Relaxed structures: Fm-3m MgSe(100) on Pca21 Bi2MoO6(100)

6 cells of MgSe(100) on 1 of Bi2MoO6(100), with [001] along [001]; the film is strained by +0.4% and −1.0% in the plane and +0.4% along its normal. The learned potential PET-MAD placed the film on the substrate, for up to three pairs of terminations. DFT then relaxed up to 6 Å on each side of the interface, with the rest of the substrate held and the rest of the film rigid, and the same atoms of each slab alone.

The interface (28 Bi, 42 Mg, 14 Mo, 84 O and 42 Se atoms), relaxed in r2SCAN+rVV10:
210
Lattice="5.4732 0 0 0 16.1837 0 0 0 50.4" pbc="T T F"
O 1.624 3.781 6.523
O 3.43 8.178 6.63
O 3.705 16.052 6.721
O 3.981 12.137 6.902
O 3.804 5.355 7.233
O 0.824 13.597 7.204
Bi 5.026 7.144 7.363
Bi 5.065 1.064 7.766
Mo 2.658 4.096 7.835
O 0.509 10.443 7.79
Mo 5.419 12.181 7.854
Bi 2.803 9.565 8.138
Bi 2.826 14.689 8.052
O 3.338 2.436 8.232
O 1.557 4.737 9.07
O 1.487 16.095 9.054
O 4.358 8.046 9.183
O 1.954 12.257 9.164
O 1.628 8.136 9.275
O 4.222 16.116 9.373
O 4.722 12.564 9.483
O 4.208 4.489 9.72
O 0.53 2.418 10.089
O 3.418 10.359 10.375
Bi 2.562 1.271 10.45
Bi 0.109 9.263 10.587
Mo 0.1 4.115 10.719
Bi 2.722 6.794 10.717
Mo 2.841 12.104 10.662
Bi 5.439 14.885 10.832
O 3.192 13.905 11.04
O 0.62 5.869 11.134
O 2.038 3.732 11.804
O 1.507 11.815 11.788
O 1.528 0.029 11.947
O 4.361 8.111 11.969
O 4.282 0.02 12.087
O 1.613 8.12 12.076
O 4.769 3.781 12.275
O 4.203 11.854 12.372
O 0.512 13.889 13.033
O 3.339 5.826 13.103
Bi 0.076 6.828 13.31
Bi 2.755 14.916 13.291
Mo 2.839 4.055 13.357
Bi 0.018 1.268 13.518
Bi 2.813 9.356 13.5
Mo 0.102 12.129 13.452
O 0.602 10.358 13.707
O 3.249 2.294 13.777
O 1.467 4.33 14.438
O 2.032 12.403 14.535
O 4.35 8.064 14.734
O 1.545 16.163 14.723
O 1.613 8.064 14.813
O 4.282 16.163 14.824
O 4.769 12.403 15.012
O 4.203 4.33 15.109
O 0.512 2.294 15.77
O 3.339 10.358 15.84
Bi 2.755 1.268 16.028
Bi 0.076 9.356 16.047
Mo 2.839 12.129 16.094
Mo 0.102 4.055 16.189
Bi 2.813 6.828 16.237
Bi 0.018 14.916 16.256
O 0.602 5.826 16.444
O 3.249 13.889 16.514
O 1.467 11.854 17.175
O 2.032 3.781 17.272
O 1.545 0.02 17.46
O 1.613 8.12 17.55
O 4.35 8.12 17.471
O 4.282 0.02 17.561
O 4.769 3.781 17.749
O 4.203 11.854 17.846
O 0.512 13.889 18.507
O 3.339 5.826 18.577
Mo 2.839 4.055 18.832
Bi 0.076 6.828 18.784
Bi 2.755 14.916 18.765
Mo 0.102 12.129 18.927
Bi 0.018 1.268 18.993
Bi 2.813 9.356 18.974
O 0.602 10.358 19.181
O 3.249 2.294 19.251
O 1.467 4.33 19.912
O 2.032 12.403 20.009
O 1.526 16.133 20.201
O 1.645 8.026 20.279
O 4.368 7.993 20.276
O 4.267 16.146 20.337
O 4.782 12.452 20.478
O 4.236 4.405 20.571
O 0.532 2.261 21.145
O 3.367 10.308 21.093
Bi 2.666 1.318 21.475
Bi 0.039 9.427 21.515
Mo 2.874 12.066 21.546
Mo 0.045 3.98 21.72
Bi 2.893 6.932 21.707
Bi 5.344 14.953 21.791
O 3.268 13.782 22.143
O 0.657 5.635 22.234
O 1.655 11.571 22.687
O 1.456 0.146 22.961
O 1.856 3.402 23.005
O 1.542 8.244 22.952
O 4.278 8.274 23.046
O 4.433 11.483 23.043
O 4.56 3.433 23.073
O 4.204 0.044 23.225
O 0.595 13.567 24.015
O 3.493 5.479 24.124
Bi 2.834 9.402 24.298
Bi 0.088 1.303 24.372
Bi 2.485 14.938 24.447
Mo 2.602 4.029 24.502
Bi 0.463 6.862 24.491
Mo 5.19 12.107 24.523
O 0.456 10.6 25.212
O 3.231 2.503 25.272
O 1.061 4.682 25.263
O 2.439 7.639 25.331
O 3.715 12.636 25.357
O 0.791 15.84 25.457
Se 3.369 15.614 27.242
Mg 3.229 2.171 27.305
Mg 0.574 4.742 27.332
Se 0.205 7.516 27.315
Mg 2.962 7.476 27.266
Mg 0.505 10.261 27.275
Se 0.655 12.941 27.328
Se 0.498 2.142 27.415
Se 3.314 4.847 27.37
Se 3.216 10.159 27.362
Mg 3.354 12.833 27.375
Mg 0.582 15.622 27.392
Se 0.486 10.176 30.049
Mg 0.49 2.109 30.088
Se 3.231 2.08 30.07
Se 0.508 4.817 30.083
Mg 3.248 4.792 30.067
Mg 0.418 7.488 30.121
Se 3.157 7.484 30.076
Mg 3.225 10.16 30.068
Mg 0.537 12.875 30.055
Se 3.275 12.893 30.068
Se 0.527 15.576 30.083
Mg 3.262 15.588 30.076
Se 0.498 2.095 32.808
Mg 3.234 2.095 32.808
Mg 0.498 4.793 32.808
Se 3.234 4.793 32.808
Se 0.498 7.49 32.808
Mg 3.234 7.49 32.808
Mg 0.498 10.187 32.808
Se 3.234 10.187 32.808
Se 0.498 12.884 32.808
Mg 3.234 12.884 32.808
Mg 0.498 15.582 32.808
Se 3.234 15.582 32.808
Mg 0.498 2.095 35.545
Se 3.234 2.095 35.545
Se 0.498 4.793 35.545
Mg 3.234 4.793 35.545
Mg 0.498 7.49 35.545
Se 3.234 7.49 35.545
Se 0.498 10.187 35.545
Mg 3.234 10.187 35.545
Mg 0.498 12.884 35.545
Se 3.234 12.884 35.545
Se 0.498 15.582 35.545
Mg 3.234 15.582 35.545
Se 0.498 2.095 38.281
Mg 3.234 2.095 38.281
Mg 0.498 4.793 38.281
Se 3.234 4.793 38.281
Se 0.498 7.49 38.281
Mg 3.234 7.49 38.281
Mg 0.498 10.187 38.281
Se 3.234 10.187 38.281
Se 0.498 12.884 38.281
Mg 3.234 12.884 38.281
Mg 0.498 15.582 38.281
Se 3.234 15.582 38.281
Se 3.233 2.094 40.973
Se 0.497 4.791 40.973
Se 3.233 7.489 40.973
Se 0.497 10.186 40.973
Se 3.233 12.883 40.973
Se 0.497 15.581 40.973
Mg 0.501 2.097 41.081
Mg 3.237 4.794 41.081
Mg 0.501 7.491 41.081
Mg 3.237 10.188 41.081
Mg 0.501 12.886 41.081
Mg 3.237 15.583 41.081
Mg 3.242 2.092 43.607
Mg 0.506 4.789 43.607
Mg 3.242 7.487 43.607
Mg 0.506 10.184 43.607
Mg 3.242 12.881 43.607
Mg 0.506 15.579 43.607
Se 0.505 2.089 43.822
Se 3.241 4.787 43.822
Se 0.505 7.484 43.822
Se 3.241 10.181 43.822
Se 0.505 12.879 43.822
Se 3.241 15.576 43.822

The strained slab of Fm-3m MgSe(100) alone (42 Mg and 42 Se atoms), relaxed in r2SCAN+rVV10:
84
Lattice="5.4732 0 0 0 16.1837 0 0 0 30.24" pbc="T T F"
Se 0.511 2.111 6.823
Se 3.248 4.809 6.823
Se 0.511 7.506 6.823
Se 3.248 10.203 6.823
Se 0.511 12.901 6.823
Se 3.248 15.598 6.823
Mg 3.248 2.112 7.06
Mg 0.511 4.809 7.06
Mg 3.248 7.506 7.06
Mg 0.511 10.204 7.06
Mg 3.248 12.901 7.06
Mg 0.511 15.598 7.06
Mg 0.511 2.112 9.584
Mg 3.248 4.809 9.584
Mg 0.511 7.507 9.584
Mg 3.248 10.204 9.584
Mg 0.511 12.901 9.584
Mg 3.248 15.599 9.584
Se 3.248 2.112 9.678
Se 0.511 4.809 9.678
Se 3.248 7.507 9.678
Se 0.511 10.204 9.678
Se 3.248 12.901 9.678
Se 0.511 15.599 9.678
Se 0.512 2.113 12.384
Mg 3.248 2.113 12.384
Mg 0.512 4.81 12.384
Se 3.248 4.81 12.384
Se 0.512 7.508 12.384
Mg 3.248 7.508 12.384
Mg 0.512 10.205 12.384
Se 3.248 10.205 12.384
Se 0.512 12.902 12.384
Mg 3.248 12.902 12.384
Mg 0.512 15.6 12.384
Se 3.248 15.6 12.384
Mg 0.512 2.113 15.12
Se 3.248 2.113 15.12
Se 0.512 4.81 15.12
Mg 3.248 4.81 15.12
Mg 0.512 7.508 15.12
Se 3.248 7.508 15.12
Se 0.512 10.205 15.12
Mg 3.248 10.205 15.12
Mg 0.512 12.902 15.12
Se 3.248 12.902 15.12
Se 0.512 15.6 15.12
Mg 3.248 15.6 15.12
Se 0.512 2.113 17.856
Mg 3.248 2.113 17.856
Mg 0.512 4.81 17.856
Se 3.248 4.81 17.856
Se 0.512 7.508 17.856
Mg 3.248 7.508 17.856
Mg 0.512 10.205 17.856
Se 3.248 10.205 17.856
Se 0.512 12.902 17.856
Mg 3.248 12.902 17.856
Mg 0.512 15.6 17.856
Se 3.248 15.6 17.856
Se 3.247 2.112 20.549
Se 0.511 4.809 20.549
Se 3.247 7.506 20.549
Se 0.511 10.204 20.549
Se 3.247 12.901 20.549
Se 0.511 15.598 20.549
Mg 0.515 2.114 20.657
Mg 3.251 4.812 20.657
Mg 0.515 7.509 20.657
Mg 3.251 10.206 20.657
Mg 0.515 12.903 20.657
Mg 3.251 15.601 20.657
Mg 3.256 2.11 23.183
Mg 0.52 4.807 23.183
Mg 3.256 7.505 23.183
Mg 0.52 10.202 23.183
Mg 3.256 12.899 23.183
Mg 0.52 15.596 23.183
Se 0.519 2.107 23.398
Se 3.256 4.804 23.398
Se 0.519 7.502 23.398
Se 3.256 10.199 23.398
Se 0.519 12.896 23.398
Se 3.256 15.594 23.398

The interface (28 Bi, 42 Mg, 14 Mo, 84 O and 42 Se atoms), relaxed in r2SCAN+rVV10:
210
Lattice="5.4732 0 0 0 16.1837 0 0 0 51.2" pbc="T T F"
O 1.388 3.936 6.895
O 3.586 8.004 6.976
O 0.902 16.088 7.008
O 0.733 13.335 7.312
O 3.848 11.896 7.358
O 3.807 5.182 7.589
Bi 5.079 6.893 7.803
Bi 2.241 14.816 7.875
Mo 2.512 4.048 8.175
Mo 5.298 12.094 8.262
O 0.443 10.417 8.438
Bi 0.128 1.257 8.466
O 2.944 2.338 8.512
Bi 2.868 9.384 8.47
O 1.526 4.748 9.495
O 1.915 12.646 9.513
O 4.346 7.994 9.556
O 1.549 16.076 9.577
O 4.31 16.15 9.632
O 1.623 8.059 9.675
O 4.697 12.695 9.838
O 4.221 4.329 10.053
O 3.387 10.49 10.549
O 0.606 2.365 10.554
Bi 2.805 1.182 10.894
Bi 0.122 9.237 10.933
Mo 2.813 12.214 10.962
Mo 0.114 4.093 11.091
Bi 2.712 6.739 11.132
Bi 5.445 14.879 11.162
O 0.563 5.871 11.508
O 3.238 13.934 11.505
O 1.498 11.825 12.08
O 2.051 3.772 12.169
O 1.563 0.031 12.332
O 4.346 8.113 12.335
O 1.613 8.12 12.443
O 4.282 0.02 12.454
O 4.769 3.781 12.642
O 4.203 11.854 12.739
O 0.512 13.889 13.4
O 3.339 5.826 13.47
Mo 2.839 4.055 13.725
Bi 0.076 6.828 13.677
Bi 2.755 14.916 13.659
Mo 0.102 12.129 13.82
Bi 0.018 1.268 13.886
Bi 2.813 9.356 13.867
O 3.249 2.294 14.144
O 0.602 10.358 14.074
O 1.467 4.33 14.805
O 2.032 12.403 14.902
O 4.35 8.064 15.101
O 1.545 16.163 15.09
O 1.613 8.064 15.18
O 4.282 16.163 15.191
O 4.769 12.403 15.38
O 4.203 4.33 15.476
O 0.512 2.294 16.137
O 3.339 10.358 16.207
Bi 2.755 1.268 16.396
Bi 0.076 9.356 16.414
Mo 2.839 12.129 16.462
Mo 0.102 4.055 16.557
Bi 2.813 6.828 16.604
Bi 0.018 14.916 16.623
O 0.602 5.826 16.811
O 3.249 13.889 16.881
O 1.467 11.854 17.542
O 2.032 3.781 17.639
O 1.545 0.02 17.827
O 4.35 8.12 17.838
O 4.282 0.02 17.928
O 1.613 8.12 17.917
O 4.769 3.781 18.117
O 4.203 11.854 18.213
O 3.339 5.826 18.944
O 0.512 13.889 18.875
Bi 2.755 14.916 19.133
Mo 2.839 4.055 19.199
Bi 0.076 6.828 19.151
Bi 2.813 9.356 19.342
Mo 0.102 12.129 19.294
Bi 0.018 1.268 19.36
O 0.602 10.358 19.549
O 3.249 2.294 19.618
O 1.467 4.33 20.279
O 2.032 12.403 20.376
O 1.539 0.024 20.582
O 4.344 0.011 20.641
O 1.63 8.086 20.624
O 4.307 8.103 20.613
O 4.794 12.393 20.849
O 4.193 4.265 20.918
O 0.63 2.427 21.919
O 0.522 6.012 21.944
Bi 2.745 6.777 21.925
Mo 2.875 12.342 21.942
O 3.278 14.162 21.902
Bi 0.001 14.863 21.928
Bi 2.695 1.249 21.98
Mo 0.089 4.207 22.034
Bi 5.436 9.337 22.026
O 3.364 10.537 22.063
O 1.621 12.489 23.137
O 2.012 4.438 23.251
O 1.648 7.922 23.382
O 4.386 15.997 23.395
O 4.317 8.035 23.49
O 4.425 12.657 23.517
O 1.565 16.144 23.459
O 4.752 4.261 23.579
O 0.652 10.463 24.34
O 3.371 2.272 24.357
Bi 0.189 6.75 24.61
Bi 2.898 14.855 24.572
Mo 2.709 3.899 24.799
Bi 5.301 1.173 24.918
Bi 2.583 9.264 24.935
Mo 5.34 11.982 24.885
O 3.371 5.385 25.595
O 1.268 3.464 25.708
O 0.685 13.377 25.651
O 3.774 0.068 25.875
O 0.993 8.224 25.87
O 3.976 11.428 25.854
Se 0.958 0.281 27.568
Mg 3.581 5.627 27.644
Se 3.673 8.361 27.565
Se 3.773 2.934 27.662
Se 1.03 11.01 27.749
Mg 0.873 13.701 27.695
Mg 3.649 0.226 27.825
Mg 1.014 3.083 27.754
Se 0.852 5.691 27.841
Mg 0.898 8.333 27.83
Mg 3.734 11.148 27.859
Se 3.607 13.771 27.871
Mg 3.691 2.996 30.434
Mg 0.916 0.275 30.485
Se 3.657 0.313 30.498
Se 0.95 2.944 30.466
Mg 0.893 5.672 30.479
Se 3.631 5.687 30.459
Se 0.914 8.384 30.506
Mg 3.645 8.353 30.506
Se 3.687 11.025 30.513
Mg 0.954 11.08 30.459
Se 0.901 13.787 30.479
Mg 3.636 13.773 30.491
Se 0.924 0.277 33.219
Mg 3.66 0.277 33.219
Mg 0.924 2.974 33.219
Se 3.66 2.974 33.219
Se 0.924 5.672 33.219
Mg 3.66 5.672 33.219
Mg 0.924 8.369 33.219
Se 3.66 8.369 33.219
Se 0.924 11.066 33.219
Mg 3.66 11.066 33.219
Mg 0.924 13.764 33.219
Se 3.66 13.764 33.219
Mg 0.924 0.277 35.955
Se 3.66 0.277 35.955
Se 0.924 2.974 35.955
Mg 3.66 2.974 35.955
Mg 0.924 5.672 35.955
Se 3.66 5.672 35.955
Se 0.924 8.369 35.955
Mg 3.66 8.369 35.955
Mg 0.924 11.066 35.955
Se 3.66 11.066 35.955
Se 0.924 13.764 35.955
Mg 3.66 13.764 35.955
Se 0.924 0.277 38.691
Mg 3.66 0.277 38.691
Mg 0.924 2.974 38.691
Se 3.66 2.974 38.691
Se 0.924 5.672 38.691
Mg 3.66 5.672 38.691
Mg 0.924 8.369 38.691
Se 3.66 8.369 38.691
Se 0.924 11.066 38.691
Mg 3.66 11.066 38.691
Mg 0.924 13.764 38.691
Se 3.66 13.764 38.691
Se 3.659 0.276 41.383
Se 0.923 2.973 41.383
Se 3.659 5.67 41.383
Se 0.923 8.368 41.383
Se 3.659 11.065 41.383
Se 0.923 13.762 41.383
Mg 0.927 0.278 41.492
Mg 3.663 2.976 41.492
Mg 0.927 5.673 41.492
Mg 3.663 8.37 41.492
Mg 0.927 11.068 41.492
Mg 3.663 13.765 41.492
Mg 3.668 0.274 44.017
Mg 0.932 2.971 44.017
Mg 3.668 5.669 44.017
Mg 0.932 8.366 44.017
Mg 3.668 11.063 44.017
Mg 0.932 13.76 44.017
Se 0.931 0.271 44.233
Se 3.667 2.969 44.233
Se 0.931 5.666 44.233
Se 3.667 8.363 44.233
Se 0.931 11.06 44.233
Se 3.667 13.758 44.233

The interface (28 Bi, 42 Mg, 14 Mo, 84 O and 42 Se atoms), relaxed in r2SCAN+rVV10:
210
Lattice="5.4732 0 0 0 16.1837 0 0 0 53.76" pbc="T T F"
O 0.641 2.631 7.127
O 3.973 4.407 7.173
Mo 5.419 3.985 8.026
Bi 2.608 1.427 8.063
O 0.845 5.534 8.219
Bi 2.945 6.802 8.258
O 1.353 0.148 9.133
O 2.049 3.17 9.273
O 4.317 8.051 9.334
O 3.936 0.397 9.399
O 1.659 8 9.41
O 4.774 3.413 9.616
O 4.006 11.87 9.781
O 0.697 13.583 9.924
O 3.322 5.587 9.991
Bi 2.605 14.966 10.395
Bi 0.158 6.933 10.611
Bi 5.423 1.206 10.749
Mo 2.899 3.902 10.731
Bi 2.876 9.364 10.733
Mo 5.433 12.153 10.717
O 0.657 10.473 10.876
O 3.328 2.275 11.363
O 1.552 4.372 11.738
O 2 12.529 11.888
O 4.366 8.083 12.043
O 1.579 16.036 11.959
O 1.621 8.087 12.102
O 4.278 16.048 12.104
O 4.264 4.445 12.341
O 4.766 12.605 12.318
O 3.389 10.415 13.039
O 0.501 2.339 13.056
Bi 2.804 1.132 13.348
Bi 0.058 9.381 13.362
Mo 2.824 12.169 13.379
Mo 0.102 4.055 13.507
Bi 2.813 6.828 13.555
Bi 0.018 14.916 13.573
O 0.602 5.826 13.762
O 3.249 13.889 13.832
O 1.467 11.854 14.493
O 2.032 3.781 14.589
O 1.545 0.02 14.778
O 4.35 8.12 14.789
O 4.282 0.02 14.879
O 1.613 8.12 14.868
O 4.769 3.781 15.067
O 4.203 11.854 15.164
O 0.512 13.889 15.825
O 3.339 5.826 15.895
Mo 2.839 4.055 16.149
Bi 0.076 6.828 16.102
Bi 2.755 14.916 16.083
Mo 0.102 12.129 16.244
Bi 0.018 1.268 16.31
Bi 2.813 9.356 16.292
O 0.602 10.358 16.499
O 3.249 2.294 16.569
O 1.467 4.33 17.23
O 2.032 12.403 17.327
O 4.35 8.064 17.526
O 1.545 16.163 17.515
O 1.613 8.064 17.605
O 4.282 16.163 17.616
O 4.769 12.403 17.804
O 4.203 4.33 17.901
O 0.512 2.294 18.562
O 3.339 10.358 18.632
Bi 2.755 1.268 18.82
Bi 0.076 9.356 18.839
Mo 2.839 12.129 18.886
Mo 0.102 4.055 18.982
Bi 2.813 6.828 19.029
Bi 0.018 14.916 19.048
O 0.602 5.826 19.236
O 3.249 13.889 19.306
O 1.467 11.854 19.967
O 2.032 3.781 20.064
O 1.545 0.02 20.252
O 1.613 8.12 20.342
O 4.35 8.12 20.263
O 4.282 0.02 20.353
O 4.769 3.781 20.541
O 4.203 11.854 20.638
O 0.512 13.889 21.299
O 3.339 5.826 21.369
Mo 2.819 4.054 21.634
Bi 0.052 6.846 21.563
Bi 2.701 14.782 21.556
Bi 0.042 1.103 21.769
Bi 2.793 9.376 21.768
Mo 0.075 12.161 21.762
O 3.253 2.341 22.082
O 0.651 10.431 22.093
O 1.506 4.408 22.782
O 1.985 12.639 22.892
O 4.347 8.111 23.007
O 1.519 15.966 23.048
O 1.61 8.109 23.09
O 4.687 12.523 23.228
O 4.294 15.986 23.153
O 4.256 4.393 23.465
O 0.603 2.269 23.833
O 3.364 10.435 24.266
Bi 2.707 1.112 24.373
Bi 0.124 9.354 24.402
Mo 0.086 3.849 24.488
Bi 2.884 6.915 24.489
Mo 2.667 12.103 24.48
Bi 5.388 14.878 24.662
O 0.73 5.439 25.194
O 3.473 13.444 25.319
O 1.238 11.803 25.409
O 1.255 0.211 25.738
O 4.389 7.978 25.686
O 1.572 8.001 25.798
O 4.123 0.056 25.897
O 1.903 3.126 25.904
O 4.654 3.104 25.883
O 3.586 5.445 26.615
Bi 0.205 6.809 26.889
Bi 5.396 1.257 27.036
Mo 2.761 3.984 27.205
O 1.41 4.649 28.141
O 3.573 2.729 28.202
Se 3.942 15.848 29.944
Se 1.154 7.848 29.985
Se 3.909 10.503 30.023
Se 1.172 13.18 30.033
Mg 1.176 5.009 30.129
Se 3.951 5.225 30.147
Se 1.081 2.271 30.241
Mg 3.816 2.442 30.181
Mg 1.174 10.515 30.248
Mg 3.907 13.181 30.231
Mg 3.869 7.853 30.342
Mg 1.21 15.82 30.359
Mg 3.913 5.101 32.834
Mg 1.153 7.777 32.831
Mg 3.906 10.511 32.803
Mg 1.167 13.163 32.811
Mg 3.927 15.898 32.812
Mg 1.134 2.389 32.882
Se 3.872 2.388 32.888
Se 1.176 5.109 32.863
Se 3.894 7.826 32.931
Se 1.168 10.477 32.888
Se 3.905 13.198 32.88
Se 1.183 15.84 32.942
Se 1.164 2.394 35.614
Mg 3.9 2.394 35.614
Mg 1.164 5.092 35.614
Se 3.9 5.092 35.614
Se 1.164 7.789 35.614
Mg 3.9 7.789 35.614
Mg 1.164 10.486 35.614
Se 3.9 10.486 35.614
Se 1.164 13.184 35.614
Mg 3.9 13.184 35.614
Mg 1.164 15.881 35.614
Se 3.9 15.881 35.614
Mg 1.164 2.394 38.35
Se 3.9 2.394 38.35
Se 1.164 5.092 38.35
Mg 3.9 5.092 38.35
Mg 1.164 7.789 38.35
Se 3.9 7.789 38.35
Se 1.164 10.486 38.35
Mg 3.9 10.486 38.35
Mg 1.164 13.184 38.35
Se 3.9 13.184 38.35
Se 1.164 15.881 38.35
Mg 3.9 15.881 38.35
Se 1.164 2.394 41.086
Mg 3.9 2.394 41.086
Mg 1.164 5.092 41.086
Se 3.9 5.092 41.086
Se 1.164 7.789 41.086
Mg 3.9 7.789 41.086
Mg 1.164 10.486 41.086
Se 3.9 10.486 41.086
Se 1.164 13.184 41.086
Mg 3.9 13.184 41.086
Mg 1.164 15.881 41.086
Se 3.9 15.881 41.086
Se 3.899 2.393 43.778
Se 1.163 5.091 43.778
Se 3.899 7.788 43.778
Se 1.163 10.485 43.778
Se 3.899 13.182 43.778
Se 1.163 15.88 43.778
Mg 1.167 2.396 43.887
Mg 3.903 5.093 43.887
Mg 1.167 7.79 43.887
Mg 3.903 10.488 43.887
Mg 1.167 13.185 43.887
Mg 3.903 15.882 43.887
Mg 3.908 2.391 46.412
Mg 1.172 5.089 46.412
Mg 3.908 7.786 46.412
Mg 1.172 10.483 46.412
Mg 3.908 13.181 46.412
Mg 1.172 15.878 46.412
Se 1.171 2.389 46.628
Se 3.907 5.086 46.628
Se 1.171 7.783 46.628
Se 3.907 10.48 46.628
Se 1.171 13.178 46.628
Se 3.907 15.875 46.628
